Relaxed surfaces of ZrYBiPbO6 (P2/c)

Miller indices refer to the conventional cell with roughly a = 5.4 Å, b = 10.3 Å, c = 5.4 Å, beta = 90.5°. A slab's termination, or an adsorbate's site, needn't be the most stable one. Unless it was free, the lattice is the bulk crystal's, which may come from another functional.

A (010) slab (2 Bi, 12 O, 2 Pb, 2 Y and 2 Zr atoms), relaxed in r2SCAN+rVV10 with the first 8 atoms held:
20
Lattice="5.3471 0 0 -0.0263 5.3869 0 0 0 22.9999" pbc="T T F"
Zr 4.01 0 10.348
Y 1.324 2.693 10.258
O 5.209 1.266 11.446
O 2.786 4.121 11.446
O 2.535 1.266 11.554
O 0.112 4.121 11.554
Zr 1.337 0 12.652
Y 3.997 2.693 12.742
Pb 3.997 2.693 7.637
Bi 1.337 0 7.828
O 0.11 1.438 8.801
O 2.537 3.949 8.801
O 2.812 1.174 8.911
O 5.183 4.213 8.911
O 0.138 1.174 14.089
O 2.509 4.213 14.089
O 2.783 1.438 14.199
O 5.211 3.949 14.199
Bi 4.01 0 15.171
Pb 1.324 2.693 15.363
